Relaxed structures: R-3m LiCoO2(10-14) on Cm InGa3N4(010) [wurtzite (11-20)]

4 cells of LiCoO2(10-14) on 1 of InGa3N4(010), with [20-2-1] along [001]; the film is strained by +0.6% and −4.9% in the plane and +1.5% along its normal. The learned potential PET-MAD placed the film on the substrate, for up to three pairs of terminations. DFT then relaxed up to 6 Å on each side of the interface, with the rest of the substrate held and the rest of the film rigid, and the same atoms of each slab alone.

The interface (36 Co, 42 Ga, 14 In, 36 Li, 56 N and 72 O atoms), relaxed in r2SCAN+rVV10:
256
Lattice="5.6767 0 0 0.0513 10.6655 0 0 0 53.76" pbc="T T F"
N 0.993 0.773 6.99
In 2.765 5.261 7.143
N 0.87 6.091 7.148
N 2.895 3.227 7.203
N 2.797 8.745 7.332
Ga 1.182 2.551 7.445
Ga 2.637 10.587 7.414
Ga 1.158 7.874 7.495
In 5.63 0.019 8.665
Ga 5.699 5.362 8.732
N 3.924 6.105 8.693
N 3.65 0.702 8.807
Ga 3.817 2.658 8.782
N 0.016 3.348 8.794
Ga 3.828 8.039 8.802
N 5.69 8.57 8.86
Ga 2.792 0.013 10.448
N 1.018 0.766 10.374
N 2.871 3.216 10.438
In 2.882 5.346 10.392
N 0.857 5.998 10.415
Ga 0.97 2.702 10.461
Ga 0.977 7.957 10.471
N 2.851 8.668 10.455
In 0.002 0 12.054
N 3.672 0.67 12.054
Ga 3.78 2.625 12.054
N 5.662 3.346 12.054
Ga 5.674 5.354 12.054
N 3.914 6.117 12.054
Ga 3.816 8.043 12.054
N 0.043 8.541 12.054
Ga 2.81 0.021 13.685
N 1.05 0.784 13.685
Ga 0.952 2.711 13.685
N 2.856 3.208 13.685
In 2.866 5.333 13.685
N 0.859 6.002 13.685
Ga 0.968 7.957 13.685
N 2.85 8.679 13.685
In 0.002 0 15.317
N 3.672 0.67 15.317
Ga 3.78 2.625 15.317
N 5.662 3.346 15.317
Ga 5.674 5.354 15.317
N 3.914 6.117 15.317
Ga 3.816 8.043 15.317
N 0.043 8.541 15.317
Ga 2.81 0.021 16.949
N 1.05 0.784 16.949
Ga 0.952 2.711 16.949
N 2.856 3.208 16.949
In 2.866 5.333 16.949
N 0.859 6.002 16.949
Ga 0.968 7.957 16.949
N 2.85 8.679 16.949
In 0.002 0 18.581
N 3.672 0.67 18.581
Ga 3.78 2.625 18.581
N 5.662 3.346 18.581
Ga 5.674 5.354 18.581
N 3.914 6.117 18.581
Ga 3.816 8.043 18.581
N 0.043 8.541 18.581
Ga 2.81 0.021 20.212
N 1.05 0.784 20.212
Ga 0.952 2.711 20.212
N 2.856 3.208 20.212
In 2.866 5.333 20.212
N 0.859 6.002 20.212
Ga 0.968 7.957 20.212
N 2.85 8.679 20.212
In 0.002 0 21.844
N 3.672 0.67 21.844
Ga 3.78 2.625 21.844
N 5.662 3.346 21.844
Ga 5.674 5.354 21.844
N 3.914 6.117 21.844
Ga 3.816 8.043 21.844
N 0.043 8.541 21.844
Ga 2.81 0.021 23.476
N 1.05 0.784 23.476
Ga 0.952 2.711 23.476
N 2.856 3.208 23.476
In 2.866 5.333 23.476
N 0.859 6.002 23.476
Ga 0.968 7.957 23.476
N 2.85 8.679 23.476
N 0.042 8.56 25.047
N 3.671 0.671 25.135
Ga 3.791 2.625 25.063
N 5.662 3.335 25.054
Ga 5.641 5.339 25.071
Ga 3.833 8.041 25.062
In 0.022 0.018 25.166
N 3.869 6.1 25.183
Ga 0.974 2.699 26.695
N 2.832 3.24 26.661
N 0.812 6.051 26.697
Ga 0.991 8.003 26.68
N 2.853 8.702 26.681
Ga 2.833 0.04 26.823
N 1.058 0.781 26.859
In 2.773 5.342 26.869
Ga 3.941 2.591 28.097
N 5.612 3.443 28.111
Ga 5.447 5.279 28.099
Ga 3.99 7.998 28.086
N 0.055 8.588 28.183
N 3.735 0.761 28.404
N 3.83 6.161 28.522
In 0.098 10.617 28.53
Li 0.56 3.369 30.087
Li 0.582 8.538 30.178
O 2.117 4.763 30.333
O 2.049 10.118 30.296
Co 3.364 0.762 30.367
O 2.087 2.125 30.36
Co 3.429 6.092 30.414
O 2.129 7.429 30.385
Co 3.324 3.448 30.543
Co 3.311 8.776 30.543
O 4.724 2.072 30.629
O 4.761 4.766 30.626
O 4.772 10.109 30.59
Li 0.679 6.076 30.71
O 4.719 7.442 30.677
Li 0.721 0.894 30.862
O 3.416 0.758 32.38
O 3.492 3.425 32.4
O 3.441 6.087 32.414
O 3.506 8.784 32.401
Li 1.968 2.125 32.545
Co 4.768 2.087 32.525
Li 1.948 4.75 32.516
Co 4.79 4.757 32.525
Li 1.963 7.424 32.516
Co 4.78 7.429 32.543
Li 1.97 10.076 32.518
Co 4.817 10.097 32.512
O 0.426 0.755 32.671
O 0.437 3.415 32.661
O 0.438 6.093 32.653
O 0.457 8.75 32.658
O 4.867 10.091 34.442
Li 3.32 0.751 34.535
O 4.83 2.089 34.46
O 4.846 4.757 34.458
Li 3.347 6.084 34.539
O 4.858 7.424 34.475
Co 0.484 0.753 34.568
Co 0.494 3.418 34.56
Li 3.352 3.423 34.612
Co 0.51 6.086 34.565
Co 0.52 8.753 34.559
Li 3.371 8.751 34.607
O 1.825 2.082 34.664
O 1.838 4.745 34.661
O 1.849 7.418 34.664
O 1.863 10.08 34.662
O 0.553 0.751 36.481
O 0.566 3.417 36.481
O 0.579 6.084 36.481
O 0.592 8.75 36.481
Co 1.892 2.083 36.58
Li 4.731 2.081 36.581
Co 1.905 4.75 36.58
Li 4.744 4.747 36.581
Co 1.918 7.416 36.58
Li 4.757 7.413 36.581
Co 1.931 10.082 36.58
Li 4.769 10.08 36.581
O 3.218 0.749 36.679
O 3.231 3.415 36.679
O 3.244 6.082 36.679
O 3.257 8.748 36.679
O 1.961 2.084 38.499
O 1.974 4.75 38.499
O 1.987 7.417 38.499
O 2 10.083 38.499
Li 0.45 0.748 38.599
Co 3.288 0.75 38.598
Li 0.462 3.414 38.599
Co 3.3 3.416 38.598
Li 0.475 6.08 38.599
Co 3.313 6.083 38.598
Li 0.488 8.747 38.599
Co 3.326 8.749 38.598
O 4.627 2.082 38.697
O 4.639 4.748 38.697
O 4.652 7.415 38.697
O 4.665 10.081 38.697
O 3.357 0.751 40.517
O 3.369 3.417 40.517
O 3.382 6.084 40.517
O 3.395 8.75 40.517
Li 1.858 2.081 40.617
Co 4.696 2.083 40.616
Li 1.87 4.747 40.617
Co 4.708 4.75 40.616
Li 1.883 7.413 40.617
Co 4.721 7.416 40.616
Li 1.896 10.08 40.617
Co 4.734 10.082 40.616
O 0.345 0.749 40.715
O 0.358 3.415 40.715
O 0.371 6.082 40.715
O 0.384 8.748 40.715
O 4.765 2.084 42.535
O 4.778 4.75 42.535
O 4.79 7.417 42.535
O 4.803 10.083 42.535
Li 3.253 0.748 42.635
Co 0.414 0.75 42.634
Co 0.427 3.416 42.634
Li 3.266 3.414 42.635
Co 0.44 6.083 42.634
Li 3.279 6.08 42.635
Co 0.453 8.749 42.634
Li 3.291 8.747 42.635
O 1.753 2.082 42.733
O 1.766 4.748 42.733
O 1.779 7.415 42.733
O 1.792 10.081 42.733
O 0.48 0.753 44.545
O 0.492 3.419 44.545
O 0.505 6.085 44.545
O 0.518 8.752 44.545
Co 1.806 2.082 44.667
Li 4.695 2.08 44.709
Co 1.819 4.748 44.667
Li 4.707 4.747 44.709
Co 1.831 7.415 44.667
Li 4.72 7.413 44.709
Co 1.844 10.081 44.667
Li 4.733 10.079 44.709
O 3.116 0.744 44.801
O 3.129 3.41 44.801
O 3.142 6.077 44.801
O 3.155 8.743 44.801
Co 3.225 0.746 46.629
O 1.872 2.084 46.597
Co 3.238 3.412 46.629
O 1.885 4.751 46.597
Co 3.251 6.078 46.629
O 1.898 7.417 46.597
Co 3.264 8.745 46.629
O 1.911 10.083 46.597
O 4.504 2.074 46.748
O 4.517 4.74 46.748
O 4.53 7.407 46.748
O 4.543 10.073 46.748
Li 0.312 0.743 46.757
Li 0.325 3.409 46.757
Li 0.338 6.075 46.757
Li 0.351 8.742 46.757

The strained slab of R-3m LiCoO2(10-14) alone (36 Co, 36 Li and 72 O atoms), relaxed in r2SCAN+rVV10:
144
Lattice="5.6767 0 0 0.0513 10.6655 0 0 0 30.24" pbc="T T F"
Li 0.524 0.694 7
O 2.022 2.031 6.971
Li 0.537 3.361 7
O 2.035 4.698 6.971
Li 0.55 6.027 7
O 2.048 7.364 6.971
Li 0.563 8.694 7
O 2.061 10.031 6.971
Co 3.279 0.694 7.093
O 4.65 2.022 7.139
Co 3.292 3.36 7.093
O 4.663 4.688 7.139
Co 3.305 6.026 7.093
O 4.676 7.354 7.139
Co 3.317 8.693 7.093
O 4.689 10.021 7.139
O 3.4 0.695 8.934
O 3.413 3.362 8.934
O 3.426 6.028 8.934
O 3.439 8.694 8.934
Li 1.853 2.023 9.011
Li 1.866 4.689 9.011
Li 1.879 7.355 9.011
Li 1.892 10.022 9.011
Co 4.725 2.024 9.054
Co 4.738 4.69 9.054
Co 4.751 7.357 9.054
Co 4.764 10.023 9.054
O 0.367 0.686 9.173
O 0.379 3.352 9.173
O 0.392 6.019 9.173
O 0.405 8.685 9.173
O 4.785 2.025 10.982
O 4.797 4.692 10.982
O 4.81 7.358 10.982
O 4.823 10.024 10.982
Co 0.436 0.687 11.083
Li 3.278 0.688 11.112
Co 0.449 3.354 11.083
Li 3.291 3.354 11.112
Co 0.462 6.02 11.083
Li 3.303 6.02 11.112
Co 0.475 8.687 11.083
Li 3.316 8.687 11.112
O 1.777 2.016 11.184
O 1.79 4.683 11.184
O 1.802 7.349 11.184
O 1.815 10.015 11.184
O 0.503 0.687 13.002
O 0.516 3.353 13.002
O 0.529 6.02 13.002
O 0.542 8.686 13.002
Co 1.842 2.019 13.101
Li 4.681 2.017 13.102
Co 1.855 4.686 13.101
Li 4.694 4.683 13.102
Li 4.707 7.349 13.102
Co 1.868 7.352 13.101
Co 1.881 10.018 13.101
Li 4.719 10.016 13.102
O 3.168 0.685 13.2
O 3.181 3.351 13.2
O 3.194 6.017 13.2
O 3.207 8.684 13.2
O 1.911 2.02 15.02
O 1.924 4.686 15.02
O 1.937 7.353 15.02
O 1.95 10.019 15.02
Li 0.399 0.683 15.12
Co 3.237 0.686 15.119
Li 0.412 3.35 15.12
Co 3.25 3.352 15.119
Li 0.425 6.016 15.12
Co 3.263 6.019 15.119
Li 0.438 8.682 15.12
Co 3.276 8.685 15.119
O 4.577 2.018 15.218
O 4.589 4.684 15.218
O 4.602 7.351 15.218
O 4.615 10.017 15.218
O 3.307 0.687 17.038
O 3.32 3.353 17.038
O 3.332 6.02 17.038
O 3.345 8.686 17.038
Li 1.808 2.017 17.138
Co 4.646 2.019 17.137
Li 1.82 4.683 17.138
Co 4.658 4.686 17.137
Li 1.833 7.349 17.138
Co 4.671 7.352 17.137
Li 1.846 10.016 17.138
Co 4.684 10.018 17.137
O 0.295 0.685 17.236
O 0.308 3.351 17.236
O 0.321 6.017 17.236
O 0.334 8.684 17.236
O 4.715 2.02 19.056
O 4.728 4.686 19.056
O 4.74 7.353 19.056
O 4.753 10.019 19.056
Co 0.364 0.686 19.155
Li 3.203 0.683 19.156
Li 3.216 3.35 19.156
Co 0.377 3.352 19.155
Co 0.39 6.019 19.155
Li 3.228 6.016 19.156
Co 0.403 8.685 19.155
Li 3.241 8.682 19.156
O 1.703 2.018 19.254
O 1.716 4.684 19.254
O 1.729 7.351 19.254
O 1.742 10.017 19.254
O 0.43 0.688 21.066
O 0.442 3.355 21.066
O 0.455 6.021 21.066
O 0.468 8.688 21.066
Co 1.756 2.018 21.188
Li 4.645 2.016 21.23
Co 1.768 4.684 21.188
Li 4.657 4.683 21.23
Li 4.67 7.349 21.23
Co 1.781 7.351 21.188
Co 1.794 10.017 21.188
Li 4.683 10.015 21.23
O 3.066 0.68 21.322
O 3.079 3.346 21.322
O 3.092 6.013 21.322
O 3.105 8.679 21.322
Co 3.175 0.682 23.15
O 1.822 2.02 23.119
Co 3.188 3.348 23.15
O 1.835 4.687 23.119
Co 3.201 6.014 23.15
O 1.848 7.353 23.119
Co 3.214 8.681 23.15
O 1.861 10.019 23.119
Li 0.262 0.679 23.278
O 4.454 2.01 23.269
Li 0.275 3.345 23.278
O 4.467 4.676 23.269
Li 0.288 6.011 23.278
O 4.48 7.342 23.269
Li 0.301 8.678 23.278
O 4.493 10.009 23.269
